Relaxed point defects in N2GeBa (I-42d)

Each is one defect in a periodic cell, named by the atoms that it adds and removes. Nearby atoms may have rearranged, and its site needn't be the most stable one. Unless it was free, the lattice is the bulk crystal's, which may come from another functional.

One N vacancy (Ba12Ge12N23, charge +3), loosely relaxed in r2SCAN:
47
Lattice="-5.8183 0 7.4529 -5.8183 0 -7.4529 -2.9092 -8.7275 -3.7264" pbc="T T T"
N -7.158 -5.319 -8.699
N -6.574 -7.278 -6.498
N -6.582 -1.388 -6.373
Ge -11.608 -8.672 -5.576
Ge -5.778 -2.926 -5.567
Ba -8.761 -5.805 -5.548
N -10.144 -7.966 -4.67
N -4.313 -7.945 -4.719
N -4.303 -2.158 -4.701
N -7.22 -3.636 -4.626
Ba -11.69 -5.85 -3.768
Ba -5.89 -5.846 -3.761
Ge -8.719 -2.935 -3.733
Ba -5.862 -0.062 -3.614
N -9.481 -4.46 -2.929
N -3.695 -4.366 -2.902
N -7.951 -7.292 -2.783
N -2.124 -1.501 -2.7
N -8.074 -1.526 -2.641
Ge -8.732 -5.841 -1.896
Ba -11.538 -3.018 -1.948
Ge -2.944 -0.024 -1.864
Ba -5.881 -8.694 -1.771
Ba -5.8 -2.942 -1.835
Ge -3.062 -5.559 -1.715
N -10.171 -6.598 -0.95
N -4.309 -6.586 -0.899
N -7.298 -5.064 -0.943
N -4.35 -0.777 -0.892
N -10.081 -0.471 -0.644
Ge -0.159 -0.235 -0.161
Ge -11.616 -5.884 -0.03
Ge -5.854 -5.794 -0.003
Ba -8.675 -2.85 -0.018
Ge -5.811 -0.003 0.029
Ba -2.847 -2.832 0.075
N -10.973 -4.291 0.752
N -6.563 -7.27 0.908
N -5.041 -4.335 0.851
N -6.583 -1.406 1.021
Ba -8.778 -5.753 1.733
Ge -5.794 -2.906 1.851
Ba -8.756 -0.002 1.851
N -7.229 -3.682 2.802
N -4.317 -2.17 2.753
Ge -8.671 -2.881 3.696
Ba -5.861 -0.017 3.692

One N vacancy (Ba12Ge12N23, charge -3, atomic moments summing to 1 μB), loosely relaxed in r2SCAN:
47
Lattice="-5.8183 0 7.4529 -5.8183 0 -7.4529 -2.9092 -8.7275 -3.7264" pbc="T T T"
N -7.23 -4.946 -8.25
Ba -8.591 -8.613 -7.512
Ge -5.786 -5.813 -7.41
Ge -5.739 -0.186 -7.283
N -6.601 -1.9 -6.871
N -6.538 -7.218 -6.442
N -4.99 -4.57 -6.255
Ge -5.775 -8.693 -5.589
Ge -5.886 -3.042 -5.608
Ba -8.682 -5.821 -5.542
N -4.454 -2.126 -4.773
N -10.15 -7.978 -4.674
N -4.323 -8.085 -4.556
N -7.284 -3.729 -4.539
Ba -11.672 -5.736 -3.669
Ge -8.764 -2.891 -3.722
Ge -3.018 -2.776 -3.742
Ba -5.636 -5.802 -3.635
N -7.946 -1.345 -3.004
N -7.915 -7.283 -2.771
N -9.489 -4.296 -2.688
N -3.695 -3.955 -2.479
Ba -11.702 -8.705 -2.012
Ge -2.792 -5.681 -2.027
Ge -8.707 -5.806 -1.853
Ba -11.843 -2.83 -1.926
Ba -5.994 -2.829 -1.859
Ge -8.702 -0.018 -1.896
N -10.137 -0.889 -1.057
N -10.175 -6.573 -0.955
N -4.305 -6.488 -1.023
N -4.361 -0.746 -0.998
N -7.275 -5.052 -0.893
Ba -8.667 -8.705 -0.099
Ge -5.781 -5.84 -0.032
Ba -3.115 -2.973 -0.012
Ge -5.78 -0.002 -0.018
Ba -8.92 -3.011 0.07
N -6.512 -7.318 0.854
N -6.572 -1.492 0.867
N -5.125 -4.469 1.079
Ba -2.743 -0.071 1.812
Ge -5.888 -2.943 1.88
Ba -8.579 -5.991 1.988
N -4.388 -2.177 2.745
N -7.391 -3.614 2.793
N -8.004 -1.241 4.406

One N vacancy (Ba12Ge12N23, charge -1), loosely relaxed in r2SCAN:
47
Lattice="-5.8183 0 7.4529 -5.8183 0 -7.4529 -2.9092 -8.7275 -3.7264" pbc="T T T"
N -7.228 -4.993 -8.274
Ba -8.675 -8.657 -7.474
Ge -5.773 -0.187 -7.258
N -6.626 -1.877 -6.835
N -6.536 -7.266 -6.527
N -4.992 -4.553 -6.282
Ge -5.777 -8.701 -5.602
Ba -8.626 -5.823 -5.585
Ge -5.878 -3.031 -5.599
N -4.429 -2.11 -4.788
N -4.336 -8.069 -4.555
N -10.181 -7.965 -4.638
N -7.273 -3.724 -4.528
Ge -2.999 -2.795 -3.757
Ba -11.561 -5.746 -3.702
Ge -8.766 -2.892 -3.726
Ba -5.67 -5.798 -3.631
N -7.962 -1.366 -2.956
N -7.926 -7.272 -2.794
N -9.501 -4.288 -2.686
N -3.709 -4.002 -2.539
Ge -2.803 -5.649 -2.028
Ba -11.633 -8.712 -1.921
Ge -8.697 -5.803 -1.859
Ba -11.824 -2.816 -1.887
Ge -8.706 -0.009 -1.889
Ba -6.009 -2.854 -1.838
N -10.179 -6.572 -0.987
N -4.294 -6.495 -1.024
N -10.159 -0.795 -1.008
N -4.376 -0.741 -1.006
N -7.265 -5.068 -0.891
Ba -8.646 -8.709 -0.081
Ge -11.589 -5.816 0.03
Ge -5.765 -5.839 -0.019
Ba -8.9 -2.975 0.05
Ba -3.12 -2.984 -0.033
Ge -5.795 0 -0.016
N -6.513 -7.297 0.882
N -6.591 -1.487 0.884
N -5.107 -4.472 1.095
Ba -2.78 -0.058 1.783
Ba -8.634 -5.958 1.936
Ge -5.889 -2.94 1.872
N -4.387 -2.172 2.74
N -7.366 -3.656 2.805
N -7.987 -1.274 4.422

One N vacancy (Ba12Ge12N23, charge +2, atomic moments summing to 0.6 μB), relaxed in r2SCAN:
47
Lattice="-5.8183 0 7.4529 -5.8183 0 -7.4529 -2.9092 -8.7275 -3.7264" pbc="T T T"
N -7.195 -5.194 -8.589
N -6.575 -7.287 -6.523
N -6.588 -1.407 -6.435
Ge -11.616 -8.684 -5.568
Ba -8.768 -5.819 -5.576
Ge -5.791 -2.911 -5.583
N -10.154 -7.963 -4.659
N -4.328 -7.95 -4.733
N -7.243 -3.643 -4.653
N -4.323 -2.157 -4.688
Ba -5.881 -5.844 -3.768
Ba -11.684 -5.811 -3.729
Ge -8.723 -2.935 -3.729
Ba -5.873 -0.06 -3.626
N -9.486 -4.441 -2.895
N -3.686 -4.38 -2.875
N -7.946 -7.285 -2.795
N -8.048 -1.525 -2.656
N -2.135 -1.501 -2.731
Ge -8.727 -5.841 -1.895
Ba -11.53 -2.917 -1.887
Ge -2.937 -0.028 -1.867
Ge -2.995 -5.737 -1.848
Ba -5.785 -2.953 -1.849
N -10.174 -6.594 -0.955
N -4.321 -6.593 -0.89
N -7.288 -5.069 -0.946
N -4.358 -0.784 -0.905
N -10.111 -0.579 -0.731
Ba -8.769 -8.718 -0.016
Ge -11.622 -5.861 -0.034
Ge -5.839 -5.801 -0.005
Ba -8.656 -2.874 -0.009
Ba -2.836 -2.905 0.008
Ge -0.097 -0.065 -0.034
Ge -5.812 0 0.025
N -10.941 -4.304 0.793
N -6.562 -7.261 0.932
N -5.052 -4.325 0.86
N -6.581 -1.394 1.031
Ba -8.771 -5.769 1.762
Ba -8.768 0 1.848
Ge -5.796 -2.899 1.858
Ba -2.972 0 1.922
N -7.248 -3.681 2.778
N -4.344 -2.162 2.796
Ge -8.687 -2.902 3.7

One N vacancy (Ba12Ge12N23, charge -2, atomic moments summing to 0.5 μB), loosely relaxed in r2SCAN:
47
Lattice="-5.8183 0 7.4529 -5.8183 0 -7.4529 -2.9092 -8.7275 -3.7264" pbc="T T T"
N -7.241 -5.017 -8.251
Ba -8.646 -8.607 -7.494
Ge -5.741 -0.188 -7.273
N -6.6 -1.913 -6.886
N -6.543 -7.245 -6.462
N -4.987 -4.577 -6.242
Ge -5.768 -8.698 -5.582
Ge -5.883 -3.036 -5.607
Ba -8.667 -5.813 -5.539
N -4.465 -2.098 -4.765
N -10.151 -7.978 -4.674
N -4.32 -8.068 -4.55
N -7.285 -3.723 -4.545
Ge -3.017 -2.759 -3.753
Ba -11.616 -5.698 -3.688
Ge -8.764 -2.887 -3.724
Ba -5.672 -5.791 -3.635
N -7.944 -1.359 -2.983
N -7.924 -7.274 -2.787
N -9.48 -4.287 -2.677
N -3.709 -3.954 -2.511
Ba -11.641 -8.72 -2.009
Ge -2.816 -5.628 -2.042
Ge -8.704 -5.808 -1.853
Ba -11.841 -2.843 -1.922
Ge -8.703 -0.021 -1.89
Ba -6.013 -2.838 -1.845
N -10.149 -0.872 -1.051
N -10.187 -6.574 -0.976
N -4.309 -6.478 -1.039
N -4.348 -0.753 -0.976
N -7.269 -5.068 -0.889
Ba -8.655 -8.702 -0.089
Ge -5.775 -5.842 -0.021
Ba -3.11 -2.997 -0.012
Ge -5.782 -0.004 -0.021
Ge -11.592 -5.824 0.055
Ba -8.922 -3.011 0.065
N -6.505 -7.32 0.858
N -6.577 -1.498 0.857
N -5.125 -4.473 1.094
Ba -2.747 -0.072 1.774
Ge -5.893 -2.938 1.881
Ba -8.569 -5.986 2.001
N -4.391 -2.168 2.743
N -7.396 -3.607 2.789
N -7.992 -1.251 4.425

One Ba vacancy (Ba11Ge12N24, charge -2), loosely relaxed in r2SCAN:
47
Lattice="-5.8183 0 7.4529 -5.8183 0 -7.4529 -2.9092 -8.7275 -3.7264" pbc="T T T"
N -7.233 -5.123 -8.449
N -6.528 -1.543 -6.727
N -6.503 -7.305 -6.556
Ba -8.787 -6.301 -5.924
Ge -11.609 -8.721 -5.64
Ge -5.842 -2.912 -5.645
N -7.365 -3.69 -4.813
N -4.372 -7.95 -4.686
N -4.426 -2.204 -4.64
N -10.227 -8.07 -4.536
Ge -8.756 -2.946 -3.769
Ba -11.522 -5.839 -3.739
Ba -5.929 -5.766 -3.696
Ge -2.939 -2.942 -3.728
Ge -8.732 -8.726 -3.569
N -13.806 -7.217 -2.968
N -8.007 -1.427 -2.91
N -3.703 -4.377 -2.796
N -2.234 -1.486 -2.753
N -7.936 -7.285 -2.661
N -9.473 -4.322 -2.724
Ba -5.767 -2.432 -2.163
Ge -2.906 -5.841 -1.92
Ba -11.691 -2.917 -1.852
Ge -8.698 -5.777 -1.827
Ge -2.939 -0.007 -1.807
Ba -12.005 -8.679 -1.595
N -10.21 -0.743 -1.076
N -7.217 -4.938 -0.992
N -10.152 -6.557 -0.93
N -4.333 -6.508 -0.915
N -4.305 -0.711 -0.723
Ba -8.736 -8.723 -0.051
Ge -11.597 -5.807 0.001
Ge -5.815 -5.734 -0.036
Ba -8.678 -2.796 -0.027
Ba -3.003 -3 0.064
N -6.516 -7.215 0.921
N -10.841 -4.357 0.914
N -5.075 -4.395 1.047
N -6.631 -1.409 1.097
Ba -8.721 -5.826 1.892
Ge -5.845 -2.914 1.905
Ba -2.567 -0.044 2.056
N -7.292 -3.691 2.834
N -4.393 -2.158 2.806
Ge -5.813 -0.004 7.355

One Ge vacancy (Ba12Ge11N24, charge -4), loosely relaxed in r2SCAN:
47
Lattice="-5.8183 0 7.4529 -5.8183 0 -7.4529 -2.9092 -8.7275 -3.7264" pbc="T T T"
N -7.203 -4.754 -8.152
N -6.683 -7.292 -6.793
N -6.813 -1.864 -6.336
N -5.025 -4.715 -6.126
Ge -5.928 -8.67 -5.778
Ba -8.617 -5.862 -5.625
Ge -5.947 -3.177 -5.444
N -4.6 -8.168 -4.652
N -10.152 -7.865 -4.73
N -4.447 -2.273 -4.719
N -7.273 -3.938 -4.305
Ba -5.741 -0.024 -4.041
Ge -8.731 -8.696 -3.853
Ge -2.949 -2.852 -3.766
Ge -8.732 -2.896 -3.68
Ba -5.597 -5.859 -3.591
Ba -11.493 -5.421 -3.526
N -7.838 -1.345 -3.13
N -7.959 -7.255 -2.858
N -13.606 -6.879 -2.732
N -3.634 -4.113 -2.561
N -9.461 -4.127 -2.461
Ba -11.814 -8.723 -2.257
Ge -8.592 -0.064 -1.967
Ge -8.685 -5.77 -1.877
Ba -6.028 -2.895 -1.893
Ge -2.747 -5.58 -1.746
Ba -11.902 -2.024 -1.309
N -4.524 -0.74 -1.218
N -10.216 -6.529 -1.066
N -7.201 -5.12 -0.952
N -4.261 -6.461 -0.928
N -9.761 -0.873 -0.868
Ba -8.755 -8.719 -0.344
Ge -5.794 -5.893 0.011
Ge -11.606 -5.798 0.011
Ba -3.195 -2.866 0.014
Ba -8.903 -3.226 0.219
N -6.53 -7.445 0.727
N -6.511 -1.485 0.835
N -5.109 -4.493 1.077
Ba -2.674 -0.041 1.696
Ge -5.885 -2.956 1.85
Ba -8.515 -6.501 2.284
N -7.388 -3.686 2.7
N -4.333 -2.225 2.694
N -8.034 -1.268 4.318

One Ge vacancy (Ba12Ge11N24, charge -3, atomic moments summing to 0.7 μB), loosely relaxed in r2SCAN:
47
Lattice="-5.8183 0 7.4529 -5.8183 0 -7.4529 -2.9092 -8.7275 -3.7264" pbc="T T T"
N -7.184 -4.777 -8.226
N -6.689 -7.298 -6.804
N -6.791 -1.866 -6.386
N -5.043 -4.702 -6.142
Ge -5.914 -8.664 -5.779
Ge -11.462 -8.69 -5.692
Ba -8.622 -5.84 -5.631
Ge -5.951 -3.165 -5.452
N -4.565 -8.14 -4.69
N -10.127 -7.847 -4.705
N -4.451 -2.269 -4.716
N -7.288 -3.894 -4.307
Ba -5.748 -0.039 -3.999
Ge -8.71 -8.701 -3.831
Ge -2.958 -2.865 -3.766
Ge -8.77 -2.904 -3.664
Ba -5.646 -5.858 -3.599
Ba -11.514 -5.443 -3.542
N -7.896 -1.355 -3.034
N -7.953 -7.258 -2.84
N -13.588 -6.953 -2.739
N -3.636 -4.16 -2.59
N -9.479 -4.138 -2.45
Ba -11.763 -8.72 -2.146
Ge -8.692 -5.777 -1.87
Ba -6.016 -2.898 -1.88
Ge -2.75 -5.63 -1.772
Ba -11.937 -2.13 -1.377
N -4.5 -0.739 -1.196
N -10.197 -6.552 -1.034
N -4.265 -6.479 -0.921
N -7.216 -5.115 -0.942
N -9.729 -0.898 -0.911
Ba -8.707 -8.72 -0.308
Ge -5.79 -5.866 0.004
Ge -11.605 -5.805 0
Ba -3.206 -2.9 -0.006
Ba -8.889 -3.232 0.235
N -6.54 -7.387 0.783
N -6.524 -1.474 0.839
N -5.113 -4.465 1.055
Ba -2.646 -0.035 1.636
Ge -5.888 -2.94 1.85
Ba -8.569 -6.386 2.258
N -7.394 -3.681 2.687
N -4.346 -2.215 2.708
N -8.035 -1.282 4.323

One interstitial N atom (Ba12Ge12N25, charge +1, atomic moments summing to 1.4 μB), loosely relaxed in r2SCAN:
49
Lattice="-5.8183 0 7.4529 -5.8183 0 -7.4529 -2.9092 -8.7275 -3.7264" pbc="T T T"
N -8.136 -7.902 -9.98
N -7.342 -5.012 -8.168
Ge -5.81 -5.838 -7.392
N -6.663 -1.772 -6.701
N -6.55 -7.262 -6.468
N -5.044 -4.491 -6.364
Ge -5.87 -3.021 -5.562
Ba -8.637 -5.828 -5.543
N -4.424 -2.125 -4.745
N -4.37 -8.057 -4.596
N -10.214 -8.045 -4.612
N -7.281 -3.715 -4.551
Ba -11.491 -5.835 -3.793
Ba -5.751 -5.822 -3.665
Ge -8.773 -2.921 -3.718
Ge -3 -2.816 -3.73
Ba -5.756 -0.011 -3.616
N -7.996 -1.411 -2.916
N -7.968 -7.312 -2.75
N -9.489 -4.335 -2.711
N -3.766 -4.079 -2.582
Ba -11.818 -3.044 -1.951
Ge -8.724 -0.041 -1.887
Ge -2.908 -0.001 -1.873
Ge -8.732 -5.828 -1.835
Ba -6.031 -2.901 -1.806
Ge -3.028 -5.475 -1.667
N -10.238 -0.86 -1.088
N -10.237 -6.566 -0.97
N -4.405 -0.75 -1.012
N -4.377 -6.512 -0.938
N -7.318 -5.093 -0.845
Ge -11.752 -0.379 -0.154
Ba -8.899 -2.946 0.035
Ge -5.807 -0.038 0.01
Ge -5.842 -5.839 0.051
Ba -3.155 -2.828 0.115
N -6.547 -7.318 0.935
N -6.563 -1.556 0.869
N -5.119 -4.486 1.11
Ba -8.69 -5.866 1.829
Ge -5.901 -2.971 1.909
Ba -8.583 -0.059 1.899
Ba -2.809 -0.009 1.919
N -4.4 -2.199 2.767
N -7.369 -3.685 2.865
Ba -5.734 -0.017 3.693
N -8.115 -6.686 4.461
N -7.981 -1.34 4.515

One interstitial N atom (Ba12Ge12N25, charge +3), loosely relaxed in r2SCAN:
49
Lattice="-5.8183 0 7.4529 -5.8183 0 -7.4529 -2.9092 -8.7275 -3.7264" pbc="T T T"
N -8.707 -7.313 -9.885
N -6.971 -4.959 -8.525
N -6.573 -7.304 -6.649
N -6.619 -1.559 -6.541
Ba -8.592 -5.82 -5.559
Ge -5.772 -2.951 -5.577
N -4.349 -7.992 -4.771
N -4.309 -2.104 -4.755
N -10.167 -7.955 -4.66
N -7.173 -3.652 -4.554
Ba -5.747 -5.876 -3.752
Ge -8.732 -8.725 -3.733
Ba -11.456 -5.743 -3.73
Ge -8.676 -2.968 -3.669
Ba -5.869 -0.271 -3.489
N -7.918 -7.264 -2.865
N -3.635 -4.258 -2.876
N -9.405 -4.438 -2.792
N -8.063 -1.595 -2.549
Ba -11.72 -8.653 -1.909
Ge -8.656 -5.866 -1.87
Ge -2.652 -5.378 -1.902
Ba -11.464 -2.789 -1.925
Ge -2.94 -0.011 -1.925
Ba -5.828 -3.041 -1.77
Ge -8.707 -0.003 -1.814
N -3.923 -7.36 -1.635
N -10.109 -6.603 -0.953
N -4.391 -0.762 -0.988
N -4.109 -6.26 -0.912
N -7.23 -5.119 -0.891
N -10.125 -0.466 -0.675
Ge -0.166 -0.153 -0.053
Ba -8.836 -8.727 -0.017
Ge -11.498 -5.845 0.013
Ba -2.898 -2.838 -0.016
Ge -5.855 -5.83 0.096
Ba -8.691 -2.88 0.067
N -6.446 -7.438 0.732
N -10.808 -4.444 1.034
N -5.008 -4.432 0.979
N -6.517 -1.42 1.019
Ba -8.637 -5.867 1.832
Ge -5.791 -2.937 1.88
Ba -3.174 -0.17 1.902
N -7.262 -3.695 2.757
N -4.356 -2.262 2.879
Ge -8.676 -2.822 3.633
N -7.949 -1.476 4.677

One interstitial N atom (Ba12Ge12N25, charge -1), loosely relaxed in r2SCAN:
49
Lattice="-5.8183 0 7.4529 -5.8183 0 -7.4529 -2.9092 -8.7275 -3.7264" pbc="T T T"
N -7.234 -4.987 -8.283
N -6.619 -7.336 -6.662
N -6.702 -1.876 -6.573
N -5.049 -4.586 -6.29
N -6.235 -0.578 -6.115
Ge -5.831 -8.695 -5.652
Ge -11.644 -8.713 -5.603
Ba -8.572 -5.85 -5.576
Ge -5.889 -3.132 -5.455
N -4.296 -7.875 -4.935
N -10.189 -7.951 -4.666
N -4.449 -2.214 -4.659
N -7.266 -3.832 -4.358
Ge -8.738 -8.687 -3.71
Ba -11.441 -5.689 -3.712
Ge -2.977 -2.855 -3.706
Ba -5.611 -5.878 -3.641
Ge -8.768 -2.932 -3.628
Ba -5.904 -0.013 -3.609
N -7.964 -7.178 -2.847
N -8.008 -1.472 -2.749
N -3.677 -4.157 -2.58
N -9.522 -4.214 -2.501
Ba -11.875 -8.704 -1.883
Ge -2.83 -5.661 -1.866
Ge -8.705 -5.769 -1.826
Ba -5.953 -2.914 -1.795
Ba -11.812 -2.761 -1.8
N -10.206 -6.585 -1.014
N -4.276 -6.515 -0.986
N -4.34 -0.699 -0.895
N -10.205 -0.634 -0.927
N -7.265 -5.054 -0.843
Ba -8.78 -8.686 -0.099
Ge -11.601 -5.857 0.01
Ge -5.749 -5.847 -0.02
Ba -3.106 -2.944 0.04
Ba -8.916 -2.848 0.047
N -6.499 -7.376 0.747
N -6.589 -1.44 0.941
N -5.106 -4.461 1.085
Ba -8.523 -5.734 1.764
Ge -5.875 -2.914 1.902
Ba -2.883 -0.088 1.865
N -7.322 -3.616 2.848
N -4.375 -2.218 2.809
Ge -8.663 -8.348 3.61
N -7.905 -6.799 4.314
N -8.016 -1.368 4.549

One interstitial N atom (Ba12Ge12N25, charge -3), loosely relaxed in r2SCAN:
49
Lattice="-5.8183 0 7.4529 -5.8183 0 -7.4529 -2.9092 -8.7275 -3.7264" pbc="T T T"
Ge -8.713 -8.69 -11.119
N -8.723 -8.562 -9.318
N -7.262 -5.165 -8.324
N -6.637 -1.936 -7.027
N -6.519 -7.256 -6.427
N -5.079 -4.507 -6.326
Ge -5.93 -2.942 -5.653
Ge -11.672 -8.716 -5.569
Ba -8.606 -5.774 -5.609
N -4.345 -8.011 -4.68
N -4.487 -2.21 -4.66
N -10.195 -7.956 -4.626
N -7.328 -3.67 -4.561
Ba -11.497 -5.729 -3.794
Ge -8.733 -8.701 -3.661
Ba -5.629 -5.82 -3.729
Ge -8.795 -2.891 -3.672
Ge -3.015 -2.897 -3.734
Ba -5.809 -0.005 -3.287
N -7.934 -7.2 -2.816
N -8.033 -1.461 -2.754
N -9.487 -4.252 -2.594
N -3.657 -4.221 -2.588
Ge -2.831 -5.897 -1.959
Ba -11.811 -2.907 -1.896
Ba -11.941 -8.629 -1.833
Ge -8.712 -5.783 -1.831
Ba -5.965 -2.96 -1.844
Ge -2.892 -0.018 -1.823
N -10.173 -6.584 -0.958
N -4.359 -6.482 -0.956
N -7.297 -5.03 -0.856
N -4.364 -0.755 -0.858
N -10.202 -0.74 -0.942
Ba -3.093 -2.993 -0.069
Ge -11.595 -5.847 0.042
Ge -5.801 -5.817 -0.011
Ba -8.92 -2.864 0.083
N -6.526 -7.342 0.812
N -6.626 -1.437 0.945
N -5.131 -4.427 1.076
Ba -8.628 -5.832 1.762
Ge -5.897 -2.902 1.885
Ba -2.618 -0.081 1.891
N -7.365 -3.623 2.779
N -4.413 -2.176 2.797
Ba -5.84 0.001 3.634
N -7.91 -6.729 4.004
N -8.051 -1.384 4.541

One interstitial N atom (Ba12Ge12N25, charge +2, atomic moments summing to 0.7 μB), loosely relaxed in r2SCAN:
49
Lattice="-5.8183 0 7.4529 -5.8183 0 -7.4529 -2.9092 -8.7275 -3.7264" pbc="T T T"
N -8.668 -7.381 -9.833
N -6.952 -4.979 -8.557
N -6.559 -7.303 -6.648
N -6.617 -1.577 -6.588
Ge -5.786 -2.942 -5.577
Ge -11.623 -8.71 -5.546
Ba -8.569 -5.823 -5.548
N -4.337 -8.006 -4.798
N -10.167 -7.938 -4.664
N -4.334 -2.111 -4.717
N -7.194 -3.649 -4.558
Ge -8.734 -8.712 -3.743
Ba -5.694 -5.904 -3.729
Ba -11.458 -5.71 -3.725
Ge -8.691 -2.964 -3.656
Ba -5.897 -0.155 -3.557
N -7.917 -7.25 -2.872
N -9.406 -4.424 -2.754
N -3.597 -4.288 -2.833
N -8.063 -1.571 -2.564
Ba -11.739 -8.64 -1.889
Ge -8.637 -5.855 -1.856
Ge -2.663 -5.489 -1.869
Ba -11.476 -2.767 -1.879
Ge -2.935 -0.015 -1.931
Ba -5.824 -2.998 -1.835
N -4.066 -7.384 -1.72
N -4.384 -0.76 -0.981
N -10.086 -6.602 -0.934
N -7.205 -5.094 -0.898
N -4.091 -6.298 -0.829
N -10.117 -0.463 -0.67
Ba -2.894 -2.881 -0.073
Ge -11.495 -5.838 0.008
Ge -0.153 -0.098 -0.014
Ge -5.796 -5.821 0.056
Ba -8.682 -2.876 0.071
N -6.456 -7.409 0.734
N -10.809 -4.438 1.04
N -4.995 -4.417 0.992
N -6.509 -1.403 1.021
Ba -8.616 -5.88 1.818
Ge -5.797 -2.935 1.876
Ba -3.203 -0.228 1.859
N -7.292 -3.692 2.713
N -4.407 -2.283 2.943
Ge -8.688 -2.852 3.645
Ba -5.923 -0.003 3.72
N -7.955 -1.485 4.663

One interstitial N atom (Ba12Ge12N25, charge -2, atomic moments summing to 0.7 μB), loosely relaxed in r2SCAN:
49
Lattice="-5.8183 0 7.4529 -5.8183 0 -7.4529 -2.9092 -8.7275 -3.7264" pbc="T T T"
N -8.602 -8.448 -9.526
N -7.325 -5.04 -8.088
Ge -5.9 -0.321 -7.475
Ge -5.775 -5.826 -7.365
Ba -8.707 -8.67 -7.11
N -6.605 -2.019 -6.986
N -6.509 -7.252 -6.422
N -5.003 -4.557 -6.235
Ba -8.589 -5.767 -5.575
Ge -5.889 -3.022 -5.6
N -4.504 -2.148 -4.666
N -4.369 -8.096 -4.6
N -10.222 -8.001 -4.648
N -7.304 -3.69 -4.54
Ba -11.437 -5.752 -3.829
Ge -8.743 -8.721 -3.697
Ba -5.615 -5.842 -3.664
Ge -8.793 -2.89 -3.698
Ge -3.024 -2.829 -3.743
N -8.007 -1.423 -2.868
N -7.958 -7.236 -2.801
N -9.484 -4.255 -2.624
N -3.672 -4.085 -2.528
Ba -11.87 -3.009 -1.958
Ba -11.862 -8.608 -1.911
Ge -8.767 -0.022 -1.894
Ge -8.716 -5.785 -1.835
Ge -2.827 -5.661 -1.849
Ba -6.006 -2.923 -1.845
Ge -2.898 -0.016 -1.845
N -10.238 -0.815 -1.067
N -10.213 -6.546 -0.979
N -4.33 -6.439 -0.958
N -7.292 -5.045 -0.871
N -4.403 -0.745 -0.94
Ge -5.801 -5.815 -0.009
Ba -3.161 -2.903 0.03
Ba -8.925 -2.934 0.07
N -6.519 -7.356 0.782
N -6.628 -1.472 0.903
N -5.148 -4.45 1.093
Ba -8.59 -5.966 1.871
Ge -5.925 -2.923 1.875
Ba -2.641 -0.001 1.912
N -7.408 -3.629 2.769
N -4.409 -2.186 2.751
Ba -5.829 -0.01 3.597
N -7.855 -6.599 4.259
N -8.022 -1.338 4.497

One interstitial Ge atom (Ba12Ge13N24, charge +4), loosely relaxed in r2SCAN:
49
Lattice="-5.8183 0 7.4529 -5.8183 0 -7.4529 -2.9092 -8.7275 -3.7264" pbc="T T T"
N -8.041 -7.276 -10.298
N -7.298 -5.069 -8.251
Ge -5.796 -5.753 -7.35
N -6.471 -7.164 -6.301
N -6.43 -1.084 -6.323
Ba -8.799 -5.787 -5.606
Ge -5.744 -2.815 -5.505
Ge -5.861 -8.709 -5.444
N -7.308 -3.576 -4.872
N -10.207 -8.051 -4.667
N -4.344 -2.073 -4.528
N -4.352 -7.954 -4.403
Ba -11.613 -5.924 -3.833
Ba -6.091 -5.699 -3.699
Ge -8.664 -2.997 -3.728
Ge -2.866 -2.844 -3.672
Ba -5.717 -0.029 -3.456
N -9.363 -4.544 -2.976
N -3.657 -4.332 -2.829
N -7.872 -1.553 -2.835
N -8.033 -7.351 -2.69
N -2.128 -1.443 -2.595
Ge -3.982 -7.82 -2.495
Ba -11.523 -3.145 -2.03
Ge -8.632 -0.082 -1.987
Ge -2.798 -5.605 -1.876
Ba -11.657 -8.708 -1.822
Ge -8.771 -5.88 -1.833
Ba -5.713 -2.947 -1.729
N -10.121 -0.965 -1.233
N -4.365 -6.619 -1.142
N -10.264 -6.521 -0.908
N -7.321 -5.095 -0.934
N -4.379 -0.757 -0.837
Ge -11.377 -0.188 -0.297
Ge -5.929 -5.877 -0.027
Ba -8.622 -2.893 -0.018
Ba -2.714 -2.844 0.04
Ba -8.918 -8.709 0.071
Ge -5.867 -0.017 0.053
N -5.068 -4.431 0.836
N -10.872 -4.162 0.846
N -6.567 -7.367 0.884
N -6.541 -1.44 1.071
Ba -8.813 -5.716 1.89
Ge -5.836 -2.99 1.864
Ba -3.406 -0.329 2.058
N -7.292 -3.682 2.828
N -4.457 -2.356 2.952

One interstitial Ge atom (Ba12Ge13N24, charge +2), loosely relaxed in r2SCAN:
49
Lattice="-5.8183 0 7.4529 -5.8183 0 -7.4529 -2.9092 -8.7275 -3.7264" pbc="T T T"
N -8.025 -7.302 -10.225
N -7.158 -5.058 -8.551
Ba -8.66 -8.717 -7.413
N -6.603 -1.413 -6.694
N -5.147 -4.327 -6.539
N -6.584 -7.168 -6.449
Ge -5.811 -2.767 -5.756
Ge -5.757 -8.7 -5.703
Ba -8.855 -5.89 -5.616
N -4.202 -8.012 -4.887
N -7.617 -3.29 -4.849
N -10.087 -8.09 -4.682
N -4.455 -2.194 -4.658
Ge -8.502 -1.488 -4.729
Ba -5.986 -5.299 -4.116
Ge -14.439 -8.725 -3.821
Ge -2.957 -2.939 -3.756
Ba -11.703 -5.852 -3.691
Ge -8.887 -3.32 -3.346
N -7.961 -7.212 -2.92
N -3.729 -4.382 -2.789
N -8.073 -1.608 -2.796
Ba -5.461 -7.834 -2.514
N -9.632 -4.59 -2.396
Ge -2.879 -5.793 -1.852
Ba -11.745 -2.82 -1.837
Ge -8.674 -0.016 -1.805
Ge -8.68 -6.016 -1.719
Ba -5.794 -2.862 -1.732
N -7.17 -5.158 -0.99
N -4.274 -0.733 -1.002
N -10.048 -0.815 -0.849
N -10.108 -6.733 -0.729
N -4.154 -6.475 -0.658
Ge -11.627 -5.831 -0.054
Ba -2.949 -2.921 -0.081
Ge -5.7 -0.028 -0.004
Ge -5.76 -5.811 0.066
Ba -8.698 -3.011 0.088
N -5.072 -4.301 0.933
N -6.413 -1.443 1.004
N -6.486 -7.246 1.056
Ba -8.738 -5.889 1.835
Ge -5.847 -2.955 1.928
Ba -8.635 -0.066 1.888
N -7.348 -3.699 2.748
N -4.443 -2.451 3.149
Ba -5.592 -0.036 3.675
N -7.998 -1.416 4.477
